Relaxed surfaces of MgC10Si10 (R3m)

Miller indices refer to the conventional cell with roughly a = 3.1 Å, c = 81.1 Å. A slab's termination, or an adsorbate's site, needn't be the most stable one. Unless it was free, the lattice is the bulk crystal's, which may come from another functional.

A (0001) slab (20 C, 2 Mg and 20 Si atoms), relaxed in r2SCAN with the first 30 atoms held:
42
Lattice="3.0752 0 0 0 5.3263 0 0 0 41.3923" pbc="T T F"
Si 1.538 0.888 11.813
Si 0 3.551 11.813
C 0 0 12.452
C 1.538 2.663 12.452
Si 0 0 14.339
Si 1.538 2.663 14.339
C 0 1.775 14.967
C 1.538 4.439 14.967
Si 0 1.775 16.855
Si 1.538 4.439 16.855
C 1.538 0.888 17.484
C 0 3.551 17.484
Si 1.538 0.888 19.371
Si 0 3.551 19.371
C 0 0 19.997
C 1.538 2.663 19.997
Si 0 0 21.89
Si 1.538 2.663 21.89
C 1.538 0.888 22.523
C 0 3.551 22.523
Si 1.538 0.888 24.41
Si 0 3.551 24.41
C 0 1.775 25.038
C 1.538 4.439 25.038
Si 0 1.775 26.926
Si 1.538 4.439 26.926
C 0 0 27.555
C 1.538 2.663 27.555
Si 0 0 29.442
Si 1.538 2.663 29.442
Mg 0 0.097 7.416
C 1.538 4.489 8.79
C 0 1.753 8.875
Si 0 3.528 9.362
Si 1.538 0.931 9.484
C 1.538 0.891 30.024
C 0 3.547 30.092
Si 1.538 0.838 31.9
Si 0 3.594 32.028
C 0 0.029 32.55
C 1.538 2.624 32.623
Mg 0 1.699 33.898

A (11-20) slab (70 C, 7 Mg and 70 Si atoms), relaxed in r2SCAN:
147
Lattice="5.3263 0 0 1.7754 27.0723 0 0 0 23.5455" pbc="T T F"
C 5.262 5.311 7.108
C 3.526 10.335 7.147
C 3.576 15.408 7.135
Mg 7.084 27.026 7.124
C 1.618 1.461 7.21
C 1.74 7.817 7.157
C 5.29 12.895 7.216
C 1.817 17.913 7.165
C 5.385 20.419 7.158
C 3.666 22.999 7.211
C 5.41 25.648 7.24
Si 3.142 2.296 7.319
Si 3.659 4.61 7.325
Si 5.48 7.059 7.384
Si 1.948 9.567 7.393
Si 3.719 12.086 7.372
Si 5.147 14.638 7.399
Si 3.395 17.15 7.384
Si 1.635 19.658 7.406
Si 5.22 22.168 7.388
Si 3.896 24.743 7.405
Mg 2.626 0.001 8.61
C 4.312 1.703 8.645
Si 0.785 2.297 8.628
Si 0.824 4.646 8.629
Si 2.646 7.181 8.638
Si 4.437 9.701 8.631
Si 2.689 14.742 8.621
Si 6.239 17.257 8.633
Si 4.475 19.778 8.636
Si 6.266 24.833 8.646
C 2.604 5.292 8.667
C 4.405 7.823 8.673
C 0.869 10.347 8.669
Si 0.901 12.229 8.655
C 2.66 12.853 8.672
C 6.253 15.374 8.679
C 4.482 17.899 8.673
C 2.725 20.435 8.671
Si 2.719 22.323 8.651
C 6.289 22.935 8.681
C 2.711 25.498 8.69
C 1.649 1.645 10.232
C 5.288 5.305 10.217
Si 5.312 7.185 10.244
C 1.769 7.805 10.222
Si 1.784 9.696 10.239
C 3.564 10.321 10.223
Si 3.574 12.212 10.242
C 5.352 12.834 10.236
Si 5.346 14.732 10.243
C 3.566 15.355 10.223
Si 3.569 17.25 10.241
C 1.793 17.874 10.225
Si 1.804 19.77 10.241
C 5.354 20.391 10.226
Si 5.37 22.284 10.243
C 3.595 22.912 10.238
Si 3.616 24.806 10.245
C 5.386 25.479 10.25
Mg 7.092 27.055 10.232
Si 3.417 2.295 10.256
Si 3.51 4.665 10.258
C 4.34 1.6 11.773
Si 0.783 2.303 11.773
Si 0.829 4.665 11.773
C 2.608 5.326 11.773
Si 2.637 7.199 11.773
C 4.419 7.821 11.773
Si 4.434 9.706 11.773
C 0.889 10.326 11.773
Si 0.9 12.22 11.773
C 2.677 12.84 11.773
Si 2.691 14.74 11.773
C 6.242 15.368 11.773
Si 6.247 17.261 11.773
C 4.469 17.881 11.773
Si 4.48 19.774 11.773
C 2.705 20.399 11.773
Si 2.717 22.293 11.773
C 6.27 22.907 11.773
Si 6.255 24.802 11.773
C 2.704 25.49 11.773
Mg 4.43 27.053 11.773
C 1.649 1.645 13.313
Si 3.417 2.295 13.29
Si 3.51 4.665 13.288
C 5.288 5.305 13.328
Si 5.312 7.185 13.302
C 1.769 7.805 13.324
Si 1.784 9.696 13.307
C 3.564 10.321 13.323
Si 3.574 12.212 13.303
C 5.352 12.834 13.31
Si 5.346 14.732 13.302
C 3.566 15.355 13.323
Si 3.569 17.25 13.304
C 1.793 17.874 13.321
Si 1.804 19.77 13.304
C 5.354 20.391 13.319
Si 5.37 22.284 13.302
C 3.595 22.912 13.307
Si 3.616 24.806 13.301
C 5.386 25.479 13.296
Mg 7.092 27.055 13.313
Mg 2.626 0.001 14.936
C 4.312 1.703 14.901
Si 0.785 2.297 14.917
Si 0.824 4.646 14.917
C 2.604 5.292 14.878
Si 2.646 7.181 14.908
C 4.405 7.823 14.873
Si 4.437 9.701 14.914
C 0.869 10.347 14.877
Si 0.901 12.229 14.891
C 2.66 12.853 14.873
Si 2.689 14.742 14.925
C 6.253 15.374 14.866
Si 6.239 17.257 14.912
C 4.482 17.899 14.872
Si 4.475 19.778 14.91
C 2.725 20.435 14.874
Si 2.719 22.323 14.894
C 6.289 22.935 14.864
Si 6.266 24.833 14.9
C 2.711 25.498 14.855
Si 5.147 14.638 16.146
Si 1.635 19.658 16.139
Si 3.896 24.743 16.141
Si 3.142 2.296 16.226
Si 3.659 4.61 16.221
Si 5.48 7.059 16.161
Si 1.948 9.567 16.152
Si 3.719 12.086 16.174
Si 3.395 17.15 16.162
Si 5.22 22.168 16.158
C 1.618 1.461 16.335
C 5.29 12.895 16.329
C 3.666 22.999 16.334
C 5.41 25.648 16.306
C 5.262 5.311 16.438
C 1.74 7.817 16.388
C 3.526 10.335 16.398
C 3.576 15.408 16.41
C 1.817 17.913 16.381
C 5.385 20.419 16.388
Mg 7.084 27.026 16.422

A (0001) slab (10 C, 1 Mg and 10 Si atoms), relaxed in r2SCAN with the first 13 atoms held:
21
Lattice="3.0752 0 0 -1.5376 2.6632 0 0 0 39.8104" pbc="T T F"
Si 1.538 0.888 12.757
C 0 0 13.385
Si 0 0 15.273
C 0 1.775 15.902
Si 0 1.775 17.789
C 1.538 0.888 18.416
Si 1.538 0.888 20.308
C 0 1.775 20.941
Si 0 1.775 22.828
C 0 0 23.456
Si 0 0 25.344
C 1.538 0.888 25.973
Si 1.538 0.888 27.86
C 0 0 7.609
Si 0 1.775 7.824
Si 0 1.775 10.254
C 1.538 0.888 10.864
C 0 1.775 28.483
Si 0 1.775 30.377
C 1.538 0.888 31.039
Mg 0 0 32.735

A (10-14) slab (40 C, 4 Mg and 40 Si atoms), relaxed in r2SCAN with the first 35 atoms held:
84
Lattice="3.0752 0 0 0 27.3042 0 0 0 27.3179" pbc="T T F"
Si 1.538 11.992 11.438
C 1.538 10.121 11.683
C 0 1.339 11.94
Si 0 14.606 11.99
C 0 12.729 12.236
Si 1.538 19.714 12.215
Si 1.538 4.499 12.42
Si 0 24.819 12.441
C 1.538 17.843 12.461
Si 1.538 2.143 12.729
C 0 22.944 12.687
Si 0 7.119 12.972
C 0 5.248 13.218
C 1.538 25.61 13.233
Si 0 17.336 13.423
Si 1.538 9.729 13.525
Si 1.538 22.44 13.649
C 0 15.465 13.668
C 1.538 7.857 13.771
Mg 0 0.001 13.906
C 1.538 20.569 13.894
Si 0 12.339 14.078
C 0 10.468 14.324
C 1.538 1.685 14.58
Si 1.538 14.952 14.631
C 1.538 13.076 14.877
Si 0 20.061 14.856
Si 0 4.846 15.061
C 0 18.189 15.101
Si 1.538 25.166 15.082
C 1.538 23.291 15.328
Si 0 2.489 15.37
Si 1.538 7.465 15.613
C 1.538 5.594 15.858
C 0 25.956 15.873
C 0 22.353 7.46
Si 0 24.086 7.452
C 1.538 24.993 7.931
Si 1.538 21.745 8.211
Mg 0 26.717 8.486
C 1.538 20.001 8.812
C 1.538 0.822 9.346
Si 0 19.34 9.559
Si 1.538 24.461 9.808
Si 0 1.56 9.997
Si 0 3.913 10.031
C 0 17.555 9.963
C 1.538 22.579 10.048
Si 1.538 6.732 10.167
C 1.538 4.845 10.483
C 0 25.217 10.599
Si 1.538 16.891 10.684
C 0 7.468 11.048
Si 0 22.082 10.978
Si 0 9.256 11.207
C 1.538 15.102 11.15
Mg 1.538 26.903 11.235
C 0 20.241 11.298
Si 1.538 17.675 16.047
Si 0 22.649 16.034
Si 0 10.064 16.199
C 0 8.204 16.384
C 1.538 15.822 16.35
Mg 1.538 0.075 16.592
C 0 20.942 16.594
Si 1.538 12.666 16.741
C 1.538 10.814 16.947
C 0 2.004 17.251
Si 0 15.243 17.266
C 0 13.41 17.526
Si 1.538 2.882 17.739
Si 1.538 20.54 17.697
Si 1.538 5.276 17.815
C 1.538 18.59 17.78
Si 0 7.746 18.348
C 0 5.933 18.457
Si 0 17.961 18.488
C 1.538 8.575 18.85
Si 1.538 10.404 18.893
C 0 16.236 19.061
C 0 11.175 19.482
Si 0 12.983 19.479
Si 1.538 15.487 19.756
C 1.538 13.804 20.035

A (11-23) slab (70 C, 7 Mg and 70 Si atoms), relaxed in r2SCAN with the first 55 atoms held:
147
Lattice="5.3263 0 0 -0.8877 27.116 0 0 0 24.9761" pbc="T T F"
Si 0 6.82 10.548
C 1.775 7.447 10.583
Si 1.775 9.331 10.69
C 3.551 9.959 10.726
Si 3.551 11.843 10.833
C 0 12.469 10.868
Si 0 14.359 10.976
C 3.551 14.991 11.012
Si 3.551 16.875 11.119
C 1.775 17.502 11.154
Si 1.775 19.386 11.261
C 0 20.014 11.297
Si 0 21.898 11.404
C 3.551 22.522 11.439
Si 3.551 24.411 11.547
C 0 25.09 11.585
Mg 1.775 26.681 11.676
C 4.439 1.144 11.765
Si 0.888 1.838 11.805
Si 0.888 4.211 11.939
C 2.663 4.848 11.976
Si 2.663 6.732 12.083
C 4.439 7.359 12.118
Si 4.439 9.244 12.225
C 0.888 9.872 12.261
Si 0.888 11.756 12.368
C 2.663 12.382 12.404
Si 2.663 14.272 12.511
C 0.888 14.904 12.547
Si 0.888 16.788 12.654
C 4.439 17.415 12.689
Si 4.439 19.299 12.796
C 2.663 19.927 12.832
Si 2.663 21.811 12.939
C 0.888 22.435 12.975
Si 0.888 24.323 13.082
C 2.663 25.003 13.12
Mg 4.439 26.594 13.211
C 1.775 1.057 13.3
Si 3.551 1.751 13.34
Si 3.551 4.124 13.475
C 0 4.761 13.511
Si 0 6.645 13.618
C 1.775 7.272 13.653
Si 1.775 9.157 13.76
C 3.551 9.785 13.796
Si 3.551 11.669 13.903
C 0 12.295 13.939
Si 0 14.184 14.046
C 3.551 14.816 14.082
Si 3.551 16.7 14.189
C 1.775 17.327 14.225
Si 1.775 19.212 14.332
C 0 19.84 14.367
Si 0 21.724 14.474
C 1.838 1.41 7.208
C 0.008 5.16 7.329
Si 3.398 2.098 7.416
Si 3.763 4.402 7.512
C 1.766 7.649 7.526
Si 0.185 6.882 7.705
C 3.529 10.157 7.653
Si 1.954 9.379 7.855
C -0.047 12.707 7.857
C 3.56 15.215 7.922
Si 3.71 11.892 7.969
Si -0.193 14.435 8.138
C 1.794 17.709 8.09
C 0.026 20.209 8.225
Si 3.375 16.94 8.265
Si 1.603 19.436 8.427
C 3.599 22.754 8.416
Mg 1.546 26.745 8.361
Si 0.901 1.96 8.629
Si -0.158 21.942 8.55
C -0.025 25.369 8.615
C 4.45 1.431 8.731
Si 3.794 24.486 8.727
Si 0.893 4.374 8.777
C 2.665 5.01 8.868
Si 2.666 6.908 8.958
C 4.419 7.555 9.03
Si 4.432 9.435 9.099
C 0.864 10.078 9.167
Si 0.885 11.958 9.258
C 2.643 12.58 9.309
Si 2.676 14.468 9.372
C 0.911 15.094 9.461
Si 0.895 16.976 9.526
C 4.462 17.612 9.597
Si 4.447 19.49 9.671
C 2.691 20.134 9.74
Si 2.667 22.016 9.826
C 0.912 22.634 9.886
Si 0.871 24.534 9.971
C 2.642 25.2 10.029
Mg 4.399 26.803 10.05
C 1.754 1.306 10.24
Si 3.516 1.924 10.291
Si 3.57 4.285 10.428
C 0.02 4.925 10.414
C 3.545 22.349 14.512
Si 3.576 24.244 14.601
C 0.011 24.904 14.632
Mg 1.761 26.465 14.706
C 4.454 0.995 14.835
Si 0.894 1.652 14.905
Si 0.872 4.009 15.067
C 2.637 4.675 15.082
Si 2.654 6.556 15.211
C 4.411 7.199 15.213
Si 4.428 9.074 15.355
C 0.859 9.722 15.359
Si 0.881 11.601 15.481
C 2.639 12.226 15.501
C 0.908 14.744 15.637
Si 2.673 14.111 15.652
Si 0.893 16.622 15.783
C 4.46 17.265 15.786
Si 4.445 19.14 15.925
C 2.69 19.794 15.935
Si 2.673 21.678 16.062
C 0.916 22.296 16.075
C 1.787 0.755 16.237
Si 0.873 24.187 16.197
C 2.656 24.874 16.21
Si 3.719 3.847 16.324
Mg 4.458 26.502 16.291
Si 3.426 1.492 16.37
Si 0.165 6.353 16.444
C -0.032 4.59 16.605
Si 1.939 8.87 16.587
C 1.741 7.111 16.721
Si 3.703 11.385 16.753
C 3.516 9.624 16.873
Si -0.197 13.937 16.874
C -0.055 12.187 16.956
Si 3.372 16.445 17.031
C 3.557 14.692 17.177
Si 1.601 18.948 17.155
C 1.792 17.193 17.292
Si -0.156 21.457 17.32
C 0.023 19.697 17.443
Si 3.807 24.039 17.43
C 3.617 22.281 17.536
C -0.016 24.937 17.641
Mg 1.525 26.351 17.687
